Relaxed point defects in KBa3Ga5Se10Cl2 (P1)

Each is one defect in a periodic cell, named by the atoms that it adds and removes. Nearby atoms may have rearranged, and its site needn't be the most stable one. Unless it was free, the lattice is the bulk crystal's, which may come from another functional.

Ba in place of one Se atom (Ba10Cl6Ga15K3Se29, charge -2), relaxed in r2SCAN+rVV10:
63
Lattice="-4.382 -4.3393 7.8248 -8.6076 8.6364 0.0441 -12.8261 -4.2809 -7.7283" pbc="T T T"
Cl -14.118 -2.49 -5.701
Se -17.704 -0.711 -5.718
Se -15.671 2.696 -5.735
Se -18.958 4.838 -5.336
Ga -16.707 0.999 -4.327
Ga -19.942 2.912 -4.303
Ba -12.269 -1.202 -3.732
Ba -20.464 -0.98 -3.517
Ba -15.847 5.122 -3.429
Ba -16.065 -3.459 -3.223
Se -15.348 -0.323 -2.937
Se -18.413 1.806 -2.859
Se -12.577 4.44 -2.862
Se -12.884 -4.72 -2.822
Ga -14.356 2.274 -2.478
Ba -9.384 0.94 -2.112
Cl -9.716 -2.15 -1.923
Cl -18.445 -2.276 -1.613
Ga -22.591 2.099 -1.588
Se -12.383 1.254 -1.049
Se -7.43 3.119 -0.804
Se -13.88 -2.321 -0.635
Se -22.747 -2.172 -0.649
Se -16.158 3.29 -0.554
Se -5.431 -2.206 -0.487
Se -3.638 1.063 -0.54
Se -15.8 -5.521 -0.446
Se -20.783 1.048 -0.425
Ba -11.116 4.361 0.034
K -25.625 -0.015 0.094
K -17.124 0.039 0.149
Ba -19.395 -4.527 0.223
Ba -10.836 -4.396 0.152
K -8.117 -0.483 0.5
Ga -13.093 -0.378 0.565
Ga -6.424 4.76 0.666
Ga -21.867 -0.602 0.931
Ga -14.995 4.672 0.902
Ga -14.918 -3.775 0.976
Ga -4.593 -0.511 0.972
Se -11.029 -1.256 1.488
Se -8.236 5.663 1.926
Se -16.893 -2.956 2.006
Cl -9.696 2.193 2.034
Se -2.725 -1.472 2.105
Se -8.126 -3.069 2.25
Se -14.594 0.414 2.232
Cl -18.429 2.121 2.237
Se -13.327 3.647 2.373
Se -13.317 -4.596 2.546
Se -6.084 0.463 2.617
Ga -12.253 -2.327 3.345
Ga -12.421 5.543 3.532
Ga -7.084 -1.462 3.676
Ga -15.407 -1.487 3.759
Ba -11.776 0.963 4.059
Ba -16.227 3.129 4.388
Se -10.671 -4.075 4.699
Se -10.708 4.569 4.866
Se -8.728 -0.408 5.046
Se -5.435 -2.394 5.106
Ga -9.851 -2.333 6.045
Cl -13.883 2.039 6.096

Ba in place of one Se atom (Ba10Cl6Ga15K3Se29, charge -4), loosely relaxed in r2SCAN+rVV10:
63
Lattice="-4.382 -4.3393 7.8248 -8.6076 8.6364 0.0441 -12.8261 -4.2809 -7.7283" pbc="T T T"
K -12.861 -4.24 -7.71
Cl -13.999 -2.249 -5.553
Se -17.584 -0.685 -5.615
Se -15.573 2.806 -5.468
Se -19.052 4.81 -5.347
Ga -19.976 2.859 -4.352
Ga -16.664 1.044 -4.198
Ba -20.388 -0.98 -3.622
Ba -12.072 -0.833 -3.553
Ba -16.072 -3.246 -3.291
Ba -15.863 5.316 -3.297
Se -12.977 -4.849 -2.888
Se -6.7 -0.196 -2.843
Se -18.48 1.806 -2.837
Se -15.322 -0.207 -2.731
Se -12.512 4.548 -2.652
Ga -13.746 2.118 -2.435
Cl -9.863 -2.371 -1.833
Ba -9.804 2.939 -1.838
Cl -18.386 -2.124 -1.609
Ga -22.605 1.977 -1.631
Se -6.85 2.99 -1.016
Se -15.768 3.093 -0.766
Se -15.89 -5.568 -0.695
Se -13.677 -2.397 -0.605
Se -12.071 0.983 -0.638
Se -22.405 -2.203 -0.507
Se -3.388 0.858 -0.523
Se -5.431 -2.185 -0.398
Se -20.793 1.039 -0.381
Ba -19.565 -4.504 0.008
K -8.495 -0.283 0.097
Ba -10.904 -4.432 0.242
K -16.974 0.085 0.163
Ba -11.347 4.828 0.424
Ga -6.284 4.662 0.565
Ga -14.906 -3.941 0.773
Ga -14.995 4.609 0.838
Ga -12.983 -0.638 0.918
Ga -4.62 -0.413 0.986
Ga -21.784 -0.574 1.104
Se -16.943 -3.015 1.589
Cl -9.683 2.389 1.71
Se -8.167 5.614 1.779
Se -8.209 -3.098 2.009
Se -11.15 -1.603 2.137
Cl -18.3 2.044 2.197
Se -13.449 -4.977 2.33
Se -2.823 -1.399 2.352
Se -6.236 0.508 2.406
Se -14.556 0.168 2.528
Se -13.448 3.619 2.499
Ga -7.392 -1.356 3.542
Ga -15.927 -1.878 3.582
Ga -12.564 5.554 3.691
Ga -12.69 -3.031 3.761
Ba -11.507 1.104 3.974
Ba -16.331 3.289 4.452
Se -8.514 0.281 4.839
Se -10.828 4.427 4.908
Se -5.717 -2.325 5.018
Ga -9.419 -2.552 5.346
Cl -13.745 1.866 6.091

Ba in place of one Se atom (Ba10Cl6Ga15K3Se29, charge +3, atomic moments summing to 0.6 μB), relaxed in r2SCAN+rVV10:
63
Lattice="-4.382 -4.3393 7.8248 -8.6076 8.6364 0.0441 -12.8261 -4.2809 -7.7283" pbc="T T T"
Cl -14.565 -2.48 -6.263
Se -17.536 -0.611 -5.658
Se -15.5 2.915 -5.652
Se -18.957 4.852 -5.396
Ga -19.908 2.934 -4.361
Ga -16.59 1.232 -4.33
Ba -11.749 -1.086 -3.454
Ba -20.44 -0.868 -3.508
Ba -15.912 -3.176 -3.43
Ba -15.993 5.256 -3.415
Se -14.938 0.149 -2.952
Se -12.889 -4.685 -2.914
Se -18.347 1.892 -2.873
Se -9.838 1.627 -2.785
Se -12.915 3.837 -2.782
Cl -18.211 -2.055 -1.791
Ga -14.016 -6.48 -1.704
Cl -9.582 -2.248 -1.669
Ga -14 1.987 -1.663
Se -7.412 3.251 -0.87
Se -15.911 -5.391 -0.701
Se -22.314 -2.221 -0.619
Se -5.092 -2.186 -0.649
Se -20.768 1.109 -0.55
Se -15.875 3.115 -0.633
Se -13.535 -2.311 -0.421
Se -12.16 1.067 -0.404
Ba -4.335 1.234 -0.246
Ba -10.75 -4.576 -0.023
K -25.554 0.011 0.088
K -17.126 0.049 0.147
K -8.676 0.067 0.144
Ba -10.808 4.207 0.089
Ba -19.247 -4.031 0.199
Ga -6.271 4.822 0.602
Ga -14.787 -3.936 0.811
Ga -14.864 4.767 0.759
Ga -21.744 -0.488 0.935
Ga -13.154 -0.502 1.068
Ga -4.987 -1.505 1.672
Se -8.138 5.687 1.821
Se -8.196 -2.986 1.857
Se -16.661 -3.077 2.018
Se -13.206 -5.149 2.202
Cl -18.447 2.009 2.217
Cl -9.679 2.142 2.245
Se -13.3 3.626 2.255
Se -2.731 -1.562 2.361
Se -11.327 -1.455 2.54
Se -14.767 0.392 2.535
Se -6.15 0.49 2.463
Ga -12.516 -3.358 3.535
Ga -7.13 -1.54 3.477
Ga -15.711 -1.527 3.592
Ga -12.535 5.402 3.72
Ba -16.207 3.065 3.938
Ba -11.826 1.45 4.364
Se -10.622 -4.093 4.961
Ga -10.558 -1.704 4.961
Se -10.777 4.5 5.023
Se -5.817 -2.684 5.137
Se -8.574 -0.466 5.117
Cl -14.225 2.194 6.125

Ba in place of one Se atom (Ba10Cl6Ga15K3Se29, charge +1, atomic moments summing to 0.6 μB), loosely relaxed in r2SCAN+rVV10:
63
Lattice="-4.382 -4.3393 7.8248 -8.6076 8.6364 0.0441 -12.8261 -4.2809 -7.7283" pbc="T T T"
Cl -14.072 -2.31 -5.98
Se -17.526 -0.679 -5.611
Se -15.542 2.938 -5.606
Se -18.882 4.878 -5.323
Ga -16.678 1.238 -4.336
Ga -19.932 2.995 -4.302
Ba -16.067 -3.265 -3.552
Ba -11.825 -1.037 -3.598
Ba -20.439 -0.845 -3.539
Ba -15.977 5.456 -3.349
Se -14.957 0.255 -2.991
Se -12.922 -4.619 -2.894
Se -9.759 1.78 -2.862
Se -18.399 1.883 -2.836
Se -12.879 3.969 -2.818
Ga -14.052 -6.467 -1.796
Cl -9.729 -2.198 -1.699
Cl -18.248 -2.066 -1.74
Ga -14.042 2.112 -1.732
Ga -5.943 1.538 -1.099
Se -15.928 -5.397 -0.721
Se -7.644 3.294 -0.655
Se -22.389 -2.264 -0.579
Se -13.851 -2.212 -0.642
Se -5.389 -2.015 -0.559
Se -20.832 1.13 -0.572
Se -12.192 1.111 -0.565
Se -15.883 3.224 -0.638
Ba -2.713 0.386 -0.481
K -25.031 -0.094 -0.06
Ba -10.856 -4.482 0.001
K -16.978 0.055 0.013
Ba -10.828 4.214 0.132
Ba -19.374 -4.043 0.237
K -8.883 0.04 0.248
Ga -6.321 4.744 0.708
Ga -14.838 -3.869 0.754
Ga -14.823 4.845 0.806
Ga -13.101 -0.554 0.88
Ga -21.723 -0.485 0.941
Ga -5.309 0.015 0.99
Se -8.15 5.782 1.866
Se -8.185 -3.076 1.969
Se -16.709 -2.976 1.973
Cl -18.503 1.916 2.032
Se -2.88 -1.439 2.115
Se -13.272 -4.987 2.187
Se -11.278 -1.46 2.152
Se -13.296 3.605 2.21
Se -14.671 0.405 2.433
Cl -9.877 2.157 2.355
Se -6.725 0.417 2.87
Ga -12.409 5.466 3.429
Ga -12.374 -3.154 3.465
Ga -15.691 -1.451 3.536
Ba -16.273 2.888 3.743
Ga -7.363 -1.695 3.769
Ba -11.76 0.91 4.435
Se -10.742 -4.281 4.776
Se -10.686 4.551 4.789
Se -5.499 -2.6 4.963
Se -8.676 -1.178 5.718
Cl -14.205 2.239 6.072

Ba in place of one Se atom (Ba10Cl6Ga15K3Se29, charge -1, atomic moments summing to 0.6 μB), relaxed in r2SCAN+rVV10:
63
Lattice="-4.382 -4.3393 7.8248 -8.6076 8.6364 0.0441 -12.8261 -4.2809 -7.7283" pbc="T T T"
Cl -14.147 -2.398 -5.681
Se -17.648 -0.714 -5.591
Se -15.658 2.812 -5.571
Se -19.032 4.821 -5.341
Ga -16.755 1.101 -4.27
Ga -19.995 2.894 -4.297
Ba -12.2 -1.12 -3.818
Ba -20.473 -0.994 -3.505
Ba -15.898 5.443 -3.517
Ba -16.004 -3.302 -3.255
Se -15.231 -0.048 -2.885
Se -12.737 4.32 -2.907
Se -12.964 -4.768 -2.837
Se -18.511 1.785 -2.81
Ga -14.203 2.303 -2.219
Ba -9.345 0.927 -2.079
Cl -9.763 -2.132 -1.901
Cl -18.399 -2.218 -1.624
Ga -22.665 2.047 -1.599
Se -12.323 1.254 -0.911
Se -7.374 3.087 -0.771
Se -13.859 -2.311 -0.667
Se -16.036 3.294 -0.736
Se -22.521 -2.286 -0.57
Se -15.887 -5.507 -0.529
Se -5.414 -2.139 -0.537
Se -3.643 1.082 -0.489
Se -20.844 1.071 -0.391
Ba -11.069 4.389 0.043
Ba -10.92 -4.393 0.081
K -25.722 -0.025 0.113
K -17.11 0.059 0.121
Ba -19.472 -4.442 0.195
Ga -13.122 -0.418 0.635
K -8.183 -0.297 0.687
Ga -6.364 4.71 0.72
Ga -14.932 4.697 0.803
Ga -14.945 -3.799 0.892
Ga -21.855 -0.59 0.995
Ga -4.58 -0.519 1.007
Se -11.051 -1.301 1.513
Se -16.897 -2.92 1.914
Se -8.222 5.635 1.887
Cl -9.686 2.185 2.02
Se -8.108 -3.107 2.123
Cl -18.356 2.154 2.117
Se -2.733 -1.499 2.164
Se -14.629 0.366 2.299
Se -13.311 3.606 2.27
Se -13.36 -4.623 2.513
Se -6.02 0.409 2.717
Ga -12.26 -2.375 3.352
Ga -12.441 5.468 3.537
Ga -7.065 -1.562 3.647
Ga -15.459 -1.595 3.731
Ba -11.747 0.942 4.06
Ba -16.191 3.079 4.279
Se -10.641 -4.088 4.634
Se -10.752 4.467 4.896
Se -8.732 -0.479 4.969
Se -5.529 -2.633 5.088
Ga -9.828 -2.374 6.039
Cl -13.895 1.989 6.042

Ba in place of one Se atom (Ba10Cl6Ga15K3Se29, charge -3, atomic moments summing to 0.6 μB), relaxed in r2SCAN+rVV10:
63
Lattice="-4.382 -4.3393 7.8248 -8.6076 8.6364 0.0441 -12.8261 -4.2809 -7.7283" pbc="T T T"
Se -17.748 -0.724 -5.869
Se -15.706 2.676 -5.704
Cl -14.106 -2.49 -5.624
Se -18.972 4.799 -5.268
Ga -16.769 0.925 -4.386
Ga -19.958 2.864 -4.248
Ba -12.284 -1.167 -3.685
Ba -20.488 -1.103 -3.52
Ba -15.826 5.244 -3.455
Ba -16.057 -3.52 -3.213
Se -15.394 -0.357 -2.973
Se -18.451 1.669 -2.857
Se -12.592 4.46 -2.88
Se -12.88 -4.745 -2.759
Ga -14.355 2.288 -2.515
Ba -9.375 0.945 -2.115
Cl -9.732 -2.148 -1.912
Cl -18.419 -2.3 -1.591
Ga -22.599 2.061 -1.56
Se -12.389 1.233 -1.044
Se -7.788 3.353 -0.922
Se -3.313 0.864 -0.65
Se -13.902 -2.324 -0.613
Se -16.162 3.343 -0.607
Se -5.45 -2.163 -0.504
Se -15.8 -5.55 -0.403
Se -20.801 1.033 -0.371
Ba -11.047 4.377 -0.009
K -25.684 -0.013 0.144
K -17.085 0.043 0.1
Ba -19.375 -4.607 0.184
Ba -10.83 -4.392 0.155
K -8.127 -0.379 0.543
Ga -13.08 -0.391 0.589
Ga -6.561 4.746 0.6
Ga -4.484 -0.485 0.903
Ga -14.992 4.714 0.875
Ga -14.91 -3.798 1.006
Ga -21.902 -0.627 0.964
Se -11.018 -1.285 1.492
Se -16.892 -2.966 2.013
Se -8.269 5.635 2.001
Se -2.68 -1.502 2.086
Cl -9.733 2.146 2.055
Se -8.106 -3.02 2.245
Se -14.596 0.418 2.231
Cl -18.377 2.123 2.188
Se -13.322 3.657 2.329
Se -6.002 0.5 2.545
Se -13.291 -4.625 2.559
Ga -12.183 -2.364 3.386
Ga -12.393 5.533 3.496
Ga -7.06 -1.387 3.659
Ga -15.396 -1.47 3.774
Ba -11.802 0.926 4.104
Ba -16.243 3.18 4.382
Se -10.65 -4.044 4.764
Se -10.709 4.554 4.866
Se -5.36 -2.287 5.052
Se -8.673 -0.347 5.057
Cl -13.909 2.143 6.043
Ga -9.807 -2.318 6.296
Se -10.022 2.151 7.099

Ba in place of one K atom (Ba10Cl6Ga15K2Se30, charge +1), relaxed in r2SCAN+rVV10:
63
Lattice="-4.382 -4.3393 7.8248 -8.6076 8.6364 0.0441 -12.8261 -4.2809 -7.7283" pbc="T T T"
Cl -13.934 -2.178 -5.594
Se -15.563 2.884 -5.641
Se -17.528 -0.644 -5.483
Se -19.049 4.822 -5.424
Ga -16.654 1.246 -4.27
Ga -19.966 2.916 -4.296
Ba -20.464 -0.965 -3.472
Ba -11.84 -0.965 -3.471
Ba -16.013 -3.248 -3.444
Ba -15.974 5.36 -3.417
Se -12.964 -4.73 -2.872
Se -15.023 0.192 -2.884
Se -12.959 3.871 -2.853
Se -18.403 1.935 -2.803
Se -9.789 1.908 -2.842
Cl -9.689 -2.267 -1.721
Cl -18.318 -2.231 -1.684
Ga -14.051 2.039 -1.694
Ga -22.627 2.08 -1.65
Se -7.298 3.125 -0.687
Se -15.905 -5.501 -0.62
Se -22.501 -2.259 -0.564
Se -13.86 -2.324 -0.599
Se -5.187 -2.32 -0.649
Se -15.91 3.13 -0.627
Se -12.209 1.026 -0.525
Se -3.568 1.047 -0.547
Se -20.798 1.07 -0.477
Ba -10.861 4.082 0.031
Ba -17.242 -8.572 0.09
Ba -10.838 -4.48 0.083
Ba -19.5 -4.406 0.123
K -17.224 0.036 0.123
K -8.631 0.03 0.082
Ga -14.845 4.702 0.807
Ga -6.27 4.703 0.755
Ga -14.859 -3.931 0.853
Ga -13.216 -0.596 0.917
Ga -4.604 -0.58 0.877
Ga -21.795 -0.555 0.961
Se -8.128 -3.021 1.917
Se -8.17 5.652 1.885
Se -16.76 -3.027 1.983
Se -11.332 -1.504 2.111
Se -2.719 -1.461 2.097
Cl -9.721 2.126 2.235
Se -13.279 -5.014 2.317
Cl -18.348 2.101 2.268
Se -13.268 3.624 2.295
Se -14.791 0.458 2.389
Se -6.18 0.456 2.354
Ga -7.146 -1.438 3.433
Ga -12.412 -3.114 3.522
Ga -15.744 -1.438 3.48
Ga -12.413 5.519 3.499
Ba -11.774 0.959 4.271
Ba -16.257 3.269 4.259
Se -10.764 -4.144 4.916
Se -5.556 -2.439 4.931
Se -8.725 -0.451 4.933
Se -10.82 4.488 4.956
Ga -9.801 -2.291 6.082
Cl -14.07 2.022 6.082

Ga in place of one Cl atom (Ba9Cl5Ga16K3Se30, charge +2), loosely relaxed in r2SCAN+rVV10:
63
Lattice="-4.382 -4.3393 7.8248 -8.6076 8.6364 0.0441 -12.8261 -4.2809 -7.7283" pbc="T T T"
K -12.802 -4.219 -7.67
Cl -13.983 -2.194 -5.567
Se -17.539 -0.609 -5.427
Se -18.991 4.865 -5.436
Ga -16.613 1.31 -4.305
Ga -19.942 2.979 -4.322
Ba -16.049 -3.398 -3.572
Ba -11.889 -1.009 -3.592
Ba -20.467 -0.919 -3.485
Ba -16.178 5.259 -3.412
Se -14.968 0.219 -2.95
Se -12.978 -4.706 -2.904
Se -9.836 2.082 -2.91
Se -13.068 3.967 -2.861
Se -18.297 2.117 -2.808
Cl -18.41 -2.482 -1.867
Cl -9.742 -2.163 -1.709
Ga -13.992 2.019 -1.749
Ga -22.596 2.083 -1.636
Se -7.337 3.143 -0.651
Se -15.876 -5.492 -0.643
Se -22.374 -2.303 -0.566
Se -13.919 -2.258 -0.62
Se -5.419 -2.325 -0.633
Se -20.717 1.11 -0.469
Se -12.168 1.071 -0.546
Se -15.876 3.05 -0.517
Se -3.694 1.076 -0.422
K -16.996 -0.433 -0.323
Ba -11.106 -4.29 -0.042
Ba -19.504 -4.499 0.141
K -8.67 0.088 0.066
Ba -10.788 4.107 0.146
Ga -14.88 -3.924 0.818
Ga -6.253 4.73 0.764
Ga -4.687 -0.652 0.909
Ga -21.78 -0.529 0.924
Ga -13.221 -0.527 0.869
Ga -14.829 4.696 0.945
Ga -16.952 2.172 1.689
Se -16.796 -3.026 1.938
Se -8.124 5.673 1.921
Se -2.768 -1.575 2.025
Se -8.186 -3.23 2.07
Se -19.896 -1.405 2.133
Se -11.391 -1.394 2.144
Se -13.283 -4.955 2.324
Se -6.292 0.384 2.327
Se -14.958 0.503 2.288
Cl -9.709 2.101 2.285
Se -13.271 3.596 2.392
Ga -12.447 -3.047 3.527
Ga -7.187 -1.491 3.486
Ga -15.899 -1.407 3.457
Ga -12.39 5.501 3.577
Ba -11.685 1.033 4.435
Ba -16.147 3.514 4.809
Se -10.835 -4.184 4.89
Se -5.538 -2.387 4.979
Se -8.778 -0.528 4.968
Se -10.742 4.488 4.962
Ga -9.892 -2.334 6.115
Cl -13.982 1.99 6.208

Ga in place of one Cl atom (Ba9Cl5Ga16K3Se30, charge +4), loosely relaxed in r2SCAN+rVV10:
63
Lattice="-4.382 -4.3393 7.8248 -8.6076 8.6364 0.0441 -12.8261 -4.2809 -7.7283" pbc="T T T"
K -12.744 -4.269 -7.609
Cl -13.914 -2.297 -5.489
Se -17.469 -0.8 -5.547
Se -15.434 2.784 -5.512
Se -10.364 -3.715 -5.225
Ga -16.723 1.032 -4.247
Ga -19.91 2.918 -4.226
Ba -16.013 -3.527 -3.551
Ba -20.367 -1.016 -3.586
Se -13.883 3.526 -3.609
Ba -11.958 -0.93 -3.52
Ba -7.607 -2.807 -3.336
Se -15.141 -0.032 -2.856
Se -10.043 2.301 -2.892
Se -12.919 -4.754 -2.815
Se -18.381 1.824 -2.778
Cl -18.397 -2.626 -1.917
Ga -14.371 1.878 -1.738
Cl -9.841 -1.959 -1.583
Ga -22.491 2.031 -1.57
Se -7.238 3.341 -0.731
Se -13.745 6.061 -0.742
Se -15.798 -5.592 -0.597
Se -13.904 -2.243 -0.615
Se -12.393 1.271 -0.599
Se -16.088 3.162 -0.574
Se -3.65 0.975 -0.502
K -17.265 -0.461 -0.31
Se -20.595 1.235 -0.244
Se -21.765 -2.244 -0.108
K -8.598 0.267 0.021
Ba -19.29 -4.77 0.059
Ba -11.104 -4.115 0.084
Ba -10.687 4.172 0.225
Ga -14.855 -3.936 0.781
Ga -4.568 -0.816 0.803
Ga -13.337 -0.424 0.833
Ga -6.114 4.787 0.8
Ga -14.796 4.643 0.886
Ga -21.754 -0.238 1.17
Ga -17.199 2.239 1.61
Se -16.822 -3.113 1.833
Se -8.014 5.724 1.875
Se -8.133 -3.171 1.994
Se -2.676 -1.66 2.032
Se -11.495 -1.241 2.144
Se -6.175 0.279 2.18
Se -15.182 0.582 2.204
Cl -9.662 2.09 2.236
Se -13.333 -4.828 2.421
Se -13.255 3.543 2.376
Ga -15.994 -1.42 3.26
Ga -7.1 -1.481 3.462
Ga -12.59 -2.844 3.562
Ga -12.318 5.416 3.59
Ba -11.655 1.115 4.406
Ba -16.031 3.545 4.688
Se -10.91 -3.978 4.875
Se -5.463 -2.413 4.967
Se -8.67 -0.471 4.966
Se -10.628 4.421 5.014
Ga -9.811 -2.247 6.129
Cl -13.961 2.015 6.193

Ga in place of one Cl atom (Ba9Cl5Ga16K3Se30, charge -2), loosely relaxed in r2SCAN+rVV10:
63
Lattice="-4.382 -4.3393 7.8248 -8.6076 8.6364 0.0441 -12.8261 -4.2809 -7.7283" pbc="T T T"
K -12.959 -4.138 -7.664
Se -15.673 2.975 -5.61
Cl -13.948 -2.067 -5.429
Se -17.502 -0.59 -5.445
Se -19.19 4.829 -5.354
Ga -20.048 2.882 -4.274
Ga -16.738 1.322 -4.242
Ba -16.066 -3.427 -3.579
Ba -20.506 -1.056 -3.402
Ba -11.878 -0.792 -3.42
Ba -16.455 5.174 -3.201
Se -14.972 0.36 -2.95
Se -13.036 -4.734 -2.846
Se -13.143 3.998 -2.834
Se -18.431 2.015 -2.717
Se -9.928 2.014 -2.706
Cl -18.235 -2.266 -1.728
Ga -14.113 -6.527 -1.634
Ga -14.111 2.146 -1.59
Cl -9.95 -2.2 -1.5
Se -5.565 -1.967 -0.827
Se -7.214 3.097 -0.783
Se -15.982 -5.422 -0.586
Se -3.369 1.15 -0.629
Se -13.854 -2.304 -0.461
Se -22.537 -2.222 -0.512
Se -12.312 1.049 -0.402
Se -20.883 1.117 -0.396
Se -15.969 3.19 -0.434
K -16.497 -0.326 -0.278
Ba -10.632 4.002 -0.073
Ba -19.479 -4.435 0.124
K -8.659 0.076 0.132
Ba -11.108 -4.351 0.369
Ga -4.543 -0.411 0.679
Ga -6.289 4.644 0.725
Ga -14.868 4.974 0.769
Ga -14.952 -3.911 0.973
Ga -21.948 -0.49 1.014
Ga -13.143 -0.637 1.137
Se -2.691 -1.473 1.829
Se -16.85 -2.869 2.011
Se -8.107 -2.818 1.994
Se -8.159 5.524 1.976
Se -13.241 3.784 2.116
Se -6.079 0.664 2.183
Ga -17.972 0.816 2.176
Cl -9.773 2.134 2.242
Se -11.349 -1.595 2.352
Se -13.519 -5.005 2.475
Se -14.768 0.542 2.534
Se -10.125 -5.793 3.134
Ga -7.064 -1.14 3.377
Ga -12.325 5.608 3.361
Ga -15.796 -1.361 3.604
Ga -12.1 -3.546 4.22
Ba -11.698 0.886 4.404
Ba -15.941 3.67 4.449
Se -5.382 -2.132 4.783
Se -10.803 4.555 4.883
Se -8.469 -0.078 4.959
Ga -9.743 -2.442 5.432
Cl -13.957 2.067 6.138

Ga in place of one Cl atom (Ba9Cl5Ga16K3Se30, charge +1, atomic moments summing to 0.4 μB), relaxed in r2SCAN+rVV10:
63
Lattice="-4.382 -4.3393 7.8248 -8.6076 8.6364 0.0441 -12.8261 -4.2809 -7.7283" pbc="T T T"
K -12.819 -4.224 -7.683
Cl -13.969 -2.182 -5.558
Se -17.533 -0.616 -5.436
Se -18.994 4.856 -5.441
Ga -16.619 1.31 -4.315
Ga -19.933 2.961 -4.329
Ba -11.868 -0.999 -3.558
Ba -16.033 -3.363 -3.536
Ba -20.483 -0.947 -3.498
Ba -16.114 5.27 -3.401
Se -12.963 -4.729 -2.901
Se -14.976 0.251 -2.935
Se -9.824 2.014 -2.878
Se -13.03 3.923 -2.857
Se -18.299 2.098 -2.807
Cl -18.408 -2.448 -1.841
Cl -9.725 -2.207 -1.718
Ga -14.025 2.046 -1.681
Ga -22.619 2.068 -1.653
Se -7.337 3.129 -0.652
Se -15.884 -5.503 -0.634
Se -22.402 -2.303 -0.568
Se -13.888 -2.298 -0.648
Se -5.322 -2.344 -0.613
Se -20.748 1.087 -0.502
Se -12.191 1.055 -0.514
Se -15.908 3.07 -0.472
Se -3.666 1.09 -0.448
K -17.026 -0.33 -0.284
Ba -10.985 -4.41 -0.042
Ba -19.501 -4.495 0.136
K -8.668 0.048 0.086
Ba -10.865 4.123 0.134
Ga -14.854 -3.934 0.81
Ga -6.258 4.72 0.761
Ga -13.256 -0.573 0.882
Ga -4.663 -0.622 0.9
Ga -21.783 -0.537 0.923
Ga -14.878 4.708 0.947
Se -16.771 -3.033 1.933
Ga -17.166 2.131 1.855
Se -8.132 5.654 1.922
Se -8.203 -3.075 2.019
Se -2.75 -1.532 2.042
Se -19.891 -1.412 2.126
Se -11.39 -1.431 2.129
Se -13.263 -4.991 2.307
Se -14.922 0.49 2.32
Se -6.247 0.461 2.32
Cl -9.734 2.101 2.26
Se -13.304 3.614 2.396
Ga -12.446 -3.076 3.516
Ga -15.834 -1.424 3.452
Ga -7.18 -1.416 3.451
Ga -12.411 5.529 3.547
Ba -11.75 1.001 4.38
Ba -16.07 3.555 4.692
Se -10.827 -4.181 4.891
Se -10.784 4.492 4.934
Se -5.54 -2.322 4.956
Se -8.782 -0.504 4.96
Ga -9.878 -2.331 6.11
Cl -13.989 1.973 6.217

Ga in place of one Cl atom (Ba9Cl5Ga16K3Se30, charge +3, atomic moments summing to 0.7 μB), relaxed in r2SCAN+rVV10:
63
Lattice="-4.382 -4.3393 7.8248 -8.6076 8.6364 0.0441 -12.8261 -4.2809 -7.7283" pbc="T T T"
K -12.812 -4.239 -7.688
Cl -13.948 -2.24 -5.555
Se -15.482 2.94 -5.616
Se -17.479 -0.645 -5.484
Se -19.025 4.906 -5.407
Ga -16.629 1.257 -4.294
Ga -19.949 2.991 -4.304
Ba -16.05 -3.434 -3.598
Ba -11.942 -0.984 -3.548
Ba -20.399 -0.878 -3.5
Ba -16.268 5.491 -3.428
Se -13.427 3.793 -3.161
Se -12.979 -4.702 -2.882
Se -15.046 0.116 -2.925
Se -9.924 2.14 -2.865
Se -18.324 2.062 -2.828
Cl -18.405 -2.522 -1.896
Cl -9.8 -2.094 -1.653
Ga -14.143 1.943 -1.727
Ga -22.571 2.079 -1.624
Se -7.288 3.208 -0.689
Se -13.853 6.16 -0.668
Se -15.859 -5.509 -0.644
Se -13.928 -2.234 -0.595
Se -12.253 1.162 -0.528
Se -15.968 3.07 -0.524
Se -22.128 -2.273 -0.442
Se -3.665 1.019 -0.448
Se -20.677 1.168 -0.412
K -17.056 -0.463 -0.304
Ba -11.127 -4.229 0.015
Ba -19.396 -4.625 0.082
K -8.673 0.139 0.068
Ba -10.703 4.124 0.256
Ga -14.888 -3.926 0.81
Ga -6.182 4.752 0.757
Ga -4.623 -0.753 0.853
Ga -13.264 -0.481 0.889
Ga -14.806 4.657 0.917
Ga -21.766 -0.404 1.005
Ga -17.05 2.191 1.669
Se -16.816 -3.063 1.918
Se -8.064 5.707 1.875
Se -8.157 -3.209 2.022
Se -2.718 -1.622 2.035
Se -11.438 -1.341 2.184
Se -6.237 0.325 2.238
Se -15.035 0.528 2.299
Cl -9.632 2.082 2.314
Se -13.318 -4.907 2.372
Se -13.265 3.571 2.407
Ga -15.926 -1.425 3.406
Ga -7.161 -1.485 3.467
Ga -12.507 -2.984 3.574
Ga -12.361 5.466 3.59
Ba -11.644 1.071 4.445
Ba -16.098 3.542 4.757
Se -10.875 -4.146 4.906
Se -5.509 -2.385 4.965
Se -8.743 -0.526 4.97
Se -10.701 4.455 4.992
Ga -9.854 -2.333 6.122
Cl -13.993 1.959 6.19
